Relaxed structures: P63/mmc BaNiO3(10-10) on R-3 MgPdF6(0001)

3 cells of BaNiO3(10-10) on 4 of MgPdF6(0001), with [0001] along [11-20]; the film is strained by +2.0% and −0.1% in the plane and −0.1% along its normal. The learned potential PET-MAD placed the film on the substrate, for up to three pairs of terminations. DFT then relaxed up to 6 Å on each side of the interface, with the rest of the substrate held and the rest of the film rigid, and the same atoms of each slab alone.

The interface (30 Ba, 96 F, 16 Mg, 30 Ni, 90 O and 16 Pd atoms), relaxed in r2SCAN+rVV10:
278
Lattice="-2.4295 4.208 0 -14.577 -8.416 0 0 0 53.76" pbc="T T F"
F -13.977 -4.332 6.521
F -6.688 -0.124 6.521
F -13.829 -6.977 6.585
F -11.162 -5.635 6.55
F -8.867 -4.22 6.632
F -6.54 -2.769 6.585
F -11.267 -2.662 6.577
F -8.928 -1.497 6.596
F -3.874 -1.427 6.55
F -1.579 -0.012 6.632
F -3.978 1.546 6.577
F -1.639 2.712 6.596
Mg -12.105 -6.982 7.508
Mg -4.817 -2.774 7.508
Pd -14.713 -5.688 7.652
Pd -7.424 -1.48 7.652
Pd -12.02 -1.354 7.656
Pd -4.731 2.854 7.656
F -12.985 -5.646 8.723
F -15.412 -4.194 8.73
F -12.954 -2.844 8.714
F -5.697 -1.438 8.723
F -8.123 0.014 8.73
F -5.665 1.364 8.714
F -10.534 -4.3 8.839
F -10.514 -1.361 8.844
F -3.245 -0.092 8.839
F -3.226 2.847 8.844
F -15.377 -7.003 8.87
F -8.089 -2.795 8.87
Mg -12.112 -4.2 9.976
Mg -7.314 -4.216 10.015
Mg -4.823 0.008 9.976
Mg -0.026 -0.008 10.015
F -13.704 -7.062 11.113
F -11.412 -5.641 11.113
F -13.757 -4.128 11.113
F -8.898 -4.128 11.113
F -11.274 -2.854 11.113
F -6.415 -2.854 11.113
F -8.982 -1.433 11.113
F -4.123 -1.433 11.113
F -6.468 0.08 11.113
F -1.609 0.08 11.113
F -3.986 1.354 11.113
F -1.694 2.775 11.113
Pd -12.148 -7.013 12.228
Pd -9.718 -2.805 12.228
Pd -4.859 -2.805 12.228
Pd -2.429 1.403 12.228
F -12.968 -5.69 13.344
F -15.313 -4.177 13.344
F -10.454 -4.177 13.344
F -13.021 -2.756 13.344
F -8.162 -2.756 13.344
F -10.538 -1.482 13.344
F -5.679 -1.482 13.344
F -8.024 0.031 13.344
F -3.165 0.031 13.344
F -5.732 1.451 13.344
F -0.874 1.452 13.344
F -3.25 2.726 13.344
Mg -14.577 -5.611 14.482
Mg -9.718 -5.611 14.482
Mg -7.288 -1.403 14.482
Mg -2.429 -1.403 14.482
F -13.841 -7.044 15.62
F -16.186 -5.531 15.62
F -11.327 -5.531 15.62
F -13.703 -4.257 15.62
F -8.845 -4.257 15.62
F -11.412 -2.836 15.62
F -6.553 -2.836 15.62
F -8.898 -1.323 15.62
F -4.039 -1.323 15.62
F -6.415 -0.049 15.62
F -1.556 -0.049 15.62
F -4.123 1.372 15.62
Pd -12.148 -4.208 16.735
Pd -7.288 -4.208 16.735
Pd -4.859 0 16.735
Pd 0 0 16.735
F -12.874 -5.579 17.842
F -15.457 -4.165 17.844
F -10.589 -4.178 17.84
F -12.961 -2.878 17.839
F -10.453 -1.371 17.848
F -3.302 0.055 17.848
F -0.789 1.353 17.82
F -8.114 -2.899 17.862
F -5.615 -1.353 17.862
F -8.166 0.037 17.861
F -5.692 1.303 17.88
F -3.159 2.834 17.854
Mg -12.154 -7.014 19.019
Mg -9.757 -2.849 18.995
Mg -4.91 -2.792 18.982
Mg -2.335 1.442 19.009
F -11.244 -5.583 20.132
F -13.81 -4.214 20.087
F -11.389 -2.749 20.149
F -6.516 -2.728 20.146
F -1.516 0.031 20.101
F -3.979 1.278 20.132
F -13.707 -6.908 20.176
F -16.103 -5.675 20.224
F -8.982 -4.262 20.186
F -8.968 -1.474 20.155
F -4.033 -1.395 20.163
F -6.557 -0.014 20.224
Pd -14.504 -5.563 21.307
Pd -7.434 -1.456 21.291
Pd -12.164 -1.432 21.286
Pd -2.292 -1.295 21.255
Mg -4.871 -0.004 21.344
F -12.937 -5.402 22.389
F -15.296 -4.25 22.4
F -12.88 -2.809 22.418
F -8.169 -2.78 22.403
F -5.857 -1.347 22.377
F -8.234 -0.158 22.395
F -5.556 1.504 22.36
F -15.084 -6.848 22.549
F -10.456 -4.322 22.484
F -10.67 -1.599 22.515
F -3.356 -0.008 22.514
F -3.299 2.937 22.485
Mg -11.377 -3.159 23.721
Ba -12.762 -6.976 24.444
Ba -7.343 -4.077 24.566
Ba -2.612 -1.375 24.713
O -12.254 -1.588 24.791
O -5.047 -2.745 24.929
O -0.412 0.176 24.988
O -12.125 -4.225 25.388
O -10.035 -3.015 25.378
O -15.092 -5.488 25.649
O -7.369 -1.282 25.602
O -5.218 -0.04 25.641
O -2.66 1.695 25.699
Ni -10.463 -4.695 26.16
Ni -11.684 -2.578 26.223
Ni -5.687 -1.707 26.297
Ni -6.898 0.388 26.297
Ni -0.978 1.261 26.345
Ni -2.182 3.359 26.352
O -13.35 -2.136 26.915
O -11.226 -0.911 26.914
O -13.854 -7.569 27.023
O -6.172 -3.393 26.991
O -4.014 -2.152 27.033
O -1.428 -0.405 27.084
O -11.052 -3.67 27.598
O -6.318 -0.675 27.749
O -1.55 2.327 27.796
Ba -13.652 -4.821 27.858
Ba -8.723 -2.053 27.866
Ba -3.909 0.763 27.934
Ba -9.991 -5.52 29.497
Ba -5.111 -2.744 29.506
Ba -0.273 0.097 29.527
O -12.414 -6.933 29.7
O -7.555 -4.128 29.7
O -2.696 -1.322 29.7
O -14.7 -5.454 30.417
O -12.556 -4.204 30.417
O -9.841 -2.649 30.417
O -7.697 -1.398 30.417
O -4.982 0.157 30.417
O -2.838 1.407 30.417
Ni -13.02 -5.88 31.135
Ni -14.236 -3.776 31.135
Ni -8.161 -3.074 31.135
Ni -9.377 -0.97 31.135
Ni -3.302 -0.269 31.135
Ni -4.518 1.835 31.135
O -13.485 -7.557 31.854
O -11.341 -6.306 31.852
O -8.626 -4.752 31.854
O -6.482 -3.5 31.852
O -3.767 -1.947 31.854
O -1.623 -0.695 31.852
O -13.627 -4.827 32.569
O -8.768 -2.021 32.569
O -3.909 0.784 32.569
Ba -11.199 -3.425 32.753
Ba -6.34 -0.62 32.753
Ba -1.481 2.186 32.753
Ba -12.415 -6.931 34.373
Ba -7.556 -4.126 34.373
Ba -2.697 -1.321 34.373
O -9.985 -5.53 34.556
O -5.126 -2.725 34.556
O -0.267 0.08 34.556
O -14.986 -5.606 35.273
O -12.27 -4.051 35.273
O -10.127 -2.801 35.273
O -7.411 -1.246 35.273
O -5.268 0.004 35.273
O -2.552 1.559 35.273
Ni -10.591 -4.477 35.991
Ni -11.806 -2.373 35.99
Ni -5.732 -1.671 35.991
Ni -6.947 0.432 35.99
Ni -0.873 1.134 35.991
Ni -2.088 3.238 35.99
O -13.771 -7.708 36.708
O -11.055 -6.155 36.709
O -8.912 -4.903 36.708
O -6.196 -3.349 36.709
O -4.053 -2.098 36.708
O -1.337 -0.544 36.709
O -11.197 -3.424 37.425
O -6.338 -0.619 37.425
O -1.48 2.187 37.425
Ba -13.629 -4.828 37.609
Ba -8.77 -2.022 37.609
Ba -3.91 0.783 37.609
Ba -9.985 -5.529 39.229
Ba -5.126 -2.723 39.229
Ba -0.268 0.082 39.229
O -12.414 -6.933 39.412
O -7.555 -4.128 39.412
O -2.696 -1.322 39.412
O -14.7 -5.454 40.128
O -12.556 -4.204 40.129
O -9.841 -2.649 40.128
O -7.697 -1.398 40.129
O -4.982 0.157 40.128
O -2.838 1.407 40.129
Ni -13.02 -5.88 40.847
Ni -14.236 -3.776 40.846
Ni -8.161 -3.074 40.847
Ni -9.377 -0.97 40.846
Ni -3.302 -0.269 40.847
Ni -4.518 1.835 40.846
O -13.485 -7.557 41.565
O -11.341 -6.306 41.563
O -8.626 -4.752 41.565
O -6.482 -3.5 41.563
O -3.767 -1.947 41.565
O -1.623 -0.695 41.563
O -13.627 -4.827 42.281
O -8.768 -2.021 42.281
O -3.909 0.784 42.281
Ba -11.199 -3.425 42.465
Ba -6.34 -0.62 42.465
Ba -1.481 2.186 42.465
Ba -12.416 -6.93 44.062
Ba -7.557 -4.125 44.062
Ba -2.698 -1.32 44.062
O -9.979 -5.531 44.305
O -5.12 -2.725 44.305
O -0.261 0.08 44.305
O -14.971 -5.608 45.034
O -12.277 -4.055 45.032
O -10.112 -2.803 45.034
O -7.418 -1.249 45.032
O -5.253 0.002 45.034
O -2.559 1.556 45.032
Ni -10.584 -4.485 45.762
Ni -11.806 -2.369 45.761
Ni -5.725 -1.68 45.762
Ni -6.947 0.437 45.761
Ni -0.866 1.126 45.762
Ni -2.088 3.242 45.761
O -13.744 -7.703 46.436
O -11.077 -6.165 46.435
O -8.885 -4.898 46.436
O -6.218 -3.359 46.435
O -4.026 -2.093 46.436
O -1.359 -0.554 46.435
Ba -13.626 -4.824 47.157
O -11.195 -3.425 47.164
Ba -8.767 -2.019 47.157
O -6.336 -0.62 47.164
Ba -3.908 0.787 47.157
O -1.477 2.185 47.164

The strained slab of P63/mmc BaNiO3(10-10) alone (30 Ba, 30 Ni and 90 O atoms), relaxed in r2SCAN+rVV10:
150
Lattice="-2.4295 4.208 0 -14.577 -8.416 0 0 0 35.84" pbc="T T F"
Ba -12.41 -6.95 6.777
Ba -7.53 -4.177 6.782
O -5.198 -2.612 6.777
O -12.27 -1.581 6.772
Ba -2.754 -1.238 6.789
O -0.407 0.306 6.775
O -15.115 -5.368 7.49
O -12.137 -4.326 7.49
O -9.959 -3.069 7.491
O -7.505 -1.13 7.491
O -5.324 0.124 7.491
O -2.715 1.79 7.493
Ni -10.448 -4.737 8.176
Ni -11.657 -2.645 8.165
Ni -5.811 -1.553 8.172
Ni -7.016 0.541 8.177
Ni -1.017 1.369 8.168
Ni -2.227 3.46 8.177
O -13.908 -7.478 8.893
O -6.279 -3.23 8.898
O -13.341 -2.214 8.893
O -4.123 -1.985 8.902
O -11.187 -0.972 8.895
O -1.486 -0.304 8.9
O -11.053 -3.692 9.621
O -6.415 -0.506 9.625
O -1.621 2.417 9.623
Ba -13.628 -4.842 9.865
Ba -8.755 -2.058 9.864
Ba -3.949 0.834 9.861
Ba -9.969 -5.566 11.432
Ba -5.136 -2.717 11.43
Ba -0.284 0.1 11.433
O -12.412 -6.948 11.64
O -7.553 -4.142 11.64
O -2.695 -1.337 11.64
O -14.698 -5.469 12.357
O -12.555 -4.218 12.357
O -9.839 -2.663 12.357
O -7.696 -1.413 12.357
O -4.98 0.142 12.357
O -2.837 1.392 12.357
Ni -13.018 -5.894 13.075
Ni -14.234 -3.79 13.075
Ni -8.159 -3.089 13.075
Ni -9.375 -0.985 13.075
Ni -3.3 -0.284 13.075
Ni -4.516 1.82 13.075
O -13.483 -7.572 13.793
O -11.339 -6.32 13.792
O -8.624 -4.767 13.793
O -6.48 -3.515 13.792
O -3.765 -1.961 13.793
O -1.621 -0.71 13.792
O -13.625 -4.841 14.509
O -8.766 -2.036 14.509
O -3.907 0.769 14.509
Ba -11.197 -3.44 14.693
Ba -6.338 -0.634 14.693
Ba -1.479 2.171 14.693
Ba -12.413 -6.946 16.313
Ba -7.554 -4.141 16.313
Ba -2.695 -1.335 16.313
O -9.983 -5.545 16.496
O -5.124 -2.74 16.496
O -0.265 0.066 16.496
O -14.984 -5.621 17.213
O -12.268 -4.066 17.212
O -10.125 -2.816 17.213
O -7.409 -1.261 17.212
O -5.266 -0.01 17.213
O -2.55 1.545 17.212
Ni -10.589 -4.492 17.931
Ni -11.804 -2.388 17.93
Ni -5.73 -1.686 17.931
Ni -6.945 0.418 17.93
Ni -0.871 1.119 17.931
Ni -2.086 3.223 17.93
O -13.769 -7.723 18.647
O -11.053 -6.169 18.649
O -8.91 -4.918 18.647
O -6.194 -3.364 18.649
O -4.051 -2.112 18.647
O -1.335 -0.559 18.649
O -11.196 -3.439 19.365
O -6.337 -0.633 19.365
O -1.478 2.172 19.365
Ba -13.627 -4.842 19.549
Ba -8.768 -2.037 19.549
Ba -3.909 0.768 19.549
Ba -9.983 -5.543 21.169
Ba -5.124 -2.738 21.169
Ba -0.266 0.067 21.169
O -12.412 -6.948 21.352
O -7.553 -4.142 21.352
O -2.695 -1.337 21.352
O -14.698 -5.469 22.068
O -12.555 -4.218 22.069
O -9.839 -2.663 22.068
O -7.696 -1.413 22.069
O -4.98 0.142 22.068
O -2.837 1.392 22.069
Ni -13.018 -5.894 22.787
Ni -14.234 -3.79 22.786
Ni -8.159 -3.089 22.787
Ni -9.375 -0.985 22.786
Ni -3.3 -0.284 22.787
Ni -4.516 1.82 22.786
O -13.483 -7.572 23.505
O -11.339 -6.32 23.503
O -8.624 -4.767 23.505
O -6.48 -3.515 23.503
O -3.765 -1.961 23.505
O -1.621 -0.71 23.503
O -13.625 -4.841 24.22
O -8.766 -2.036 24.22
O -3.907 0.769 24.22
Ba -11.197 -3.44 24.405
Ba -6.338 -0.634 24.405
Ba -1.479 2.171 24.405
Ba -12.414 -6.945 26.001
Ba -7.555 -4.14 26.001
Ba -2.696 -1.334 26.001
O -9.977 -5.545 26.244
O -5.118 -2.74 26.244
O -0.259 0.065 26.244
O -14.969 -5.623 26.974
O -12.275 -4.069 26.972
O -10.11 -2.818 26.974
O -7.416 -1.264 26.972
O -5.251 -0.012 26.974
O -2.557 1.541 26.972
Ni -10.582 -4.5 27.702
Ni -11.804 -2.383 27.701
Ni -5.723 -1.694 27.702
Ni -6.945 0.422 27.701
Ni -0.864 1.111 27.702
Ni -2.086 3.227 27.701
O -13.742 -7.718 28.376
O -11.075 -6.179 28.375
O -8.883 -4.913 28.376
O -6.216 -3.374 28.375
O -4.024 -2.107 28.376
O -1.357 -0.569 28.375
Ba -13.624 -4.839 29.096
O -11.193 -3.44 29.104
Ba -8.765 -2.033 29.096
O -6.334 -0.635 29.104
Ba -3.906 0.772 29.096
O -1.475 2.171 29.104
